Relaxed structures: In0.625Ga0.375As0.375P0.625/In0.625Al0.375As on In0.625Al0.375As(001)

Each layer is strained to the substrate's lattice, and an alloy is one quasirandom cell.

Bulk In0.625Ga0.375As0.375P0.625, strained in its (001) plane (6 As, 6 Ga, 10 In and 10 P atoms), relaxed in r2SCAN+rVV10:
32
Lattice="8.3835 0 0 0 8.3835 0 0 0 11.3031" pbc="T T T"
In 8.337 0.037 0.638
Ga 4.195 4.22 0.696
Ga 8.379 4.171 0.652
Ga 4.242 8.356 0.67
P 2.096 4.197 1.918
P 6.287 4.195 1.921
As 2.205 8.373 2.04
P 6.176 8.373 2.036
In 6.205 2.134 3.411
In 2.182 2.183 3.458
In 2.129 6.194 3.522
In 6.254 6.24 3.473
As 8.371 2.102 4.854
P 8.368 6.267 4.919
P 4.211 2.218 4.99
P 4.21 6.16 5.045
In 4.196 0.029 6.356
Ga 4.246 4.155 6.385
In 8.333 4.195 6.401
In 8.381 8.364 6.362
As 2.2 4.113 7.789
P 6.181 4.105 7.798
As 2.092 0.088 7.915
As 6.292 0.088 7.92
Ga 6.295 2.189 9.229
Ga 2.08 2.147 9.268
In 6.25 6.204 9.267
In 2.131 6.251 9.312
P 8.368 2.227 10.526
As 4.202 2.113 10.627
P 8.369 6.172 10.678
P 4.207 6.277 10.773

A superlattice of the two layers (7 Al, 32 As, 9 Ga, 32 In and 16 P atoms), relaxed in r2SCAN:
96
Lattice="8.3835 0 0 0 8.3835 0 0 0 34.7168" pbc="T T T"
Ga 0.01 4.201 0.708
Ga 4.19 4.214 0.702
Ga 4.227 8.359 0.696
In 8.355 8.382 0.702
P 6.28 4.214 1.942
P 2.112 4.217 1.959
As 2.217 8.357 2.097
P 6.168 8.357 2.059
In 6.204 2.135 3.418
In 2.186 2.187 3.482
In 6.243 6.242 3.511
In 2.142 6.192 3.577
As 8.368 2.104 4.864
P 8.365 6.265 4.941
P 4.217 2.22 5.007
P 4.216 6.159 5.089
In 4.199 0.033 6.376
Ga 4.251 4.15 6.409
In 8.332 4.193 6.416
In 8.38 8.367 6.372
As 2.2 4.112 7.8
P 6.184 4.105 7.811
As 2.09 0.089 7.923
As 6.296 0.089 7.931
Ga 6.296 2.19 9.231
Ga 2.079 2.146 9.27
In 6.252 6.205 9.274
In 2.129 6.251 9.319
P 8.367 2.229 10.518
As 4.203 2.112 10.62
P 8.368 6.171 10.683
P 4.208 6.278 10.776
In 8.33 0.045 11.929
Ga 4.195 4.215 11.991
Ga 8.376 4.164 11.95
Ga 4.244 8.362 11.968
P 2.093 4.186 13.208
P 6.286 4.183 13.219
As 2.198 0.004 13.313
P 6.178 0.004 13.333
In 6.202 2.136 14.732
In 6.26 6.244 14.743
In 2.178 2.176 14.757
In 2.116 6.208 14.769
As 8.378 2.099 16.18
P 8.376 6.277 16.176
P 4.195 2.214 16.307
P 4.193 6.17 16.269
Al 4.191 4.204 17.627
In 4.183 8.374 17.634
In 8.375 4.229 17.685
In 0.005 8.34 17.666
As 2.216 4.201 19.097
As 6.158 4.2 19.084
As 2.103 8.373 19.218
As 6.277 8.373 19.189
In 2.137 2.134 20.711
In 6.247 2.131 20.676
In 2.145 6.247 20.73
In 6.24 6.25 20.695
As 8.363 2.205 22.204
As 8.363 6.177 22.21
As 4.215 2.094 22.326
As 4.215 6.287 22.345
In 8.333 0 23.642
Al 4.226 4.187 23.649
Al 8.341 4.189 23.635
Al 4.23 0.002 23.657
As 2.091 4.19 24.883
As 2.197 0 24.996
As 6.284 4.19 25.067
As 6.173 0 25.179
In 2.132 2.131 26.484
Al 6.255 2.126 26.482
In 2.132 6.25 26.484
Al 6.255 6.255 26.483
As 8.284 2.093 27.858
As 8.284 6.288 27.862
As 4.298 2.203 27.977
As 4.298 6.179 27.978
In 4.232 0 29.427
In 8.347 0.002 29.421
Al 4.228 4.19 29.419
In 8.352 4.187 29.416
As 2.205 4.186 30.818
As 2.094 0.004 30.937
As 6.18 4.186 30.887
As 6.294 0.004 31.023
In 2.13 6.249 32.442
In 2.142 2.133 32.461
In 6.252 2.143 32.507
In 6.265 6.239 32.487
As 0.015 2.212 33.995
As 0.016 6.178 33.981
As 4.186 2.098 34.105
As 4.187 6.283 34.059
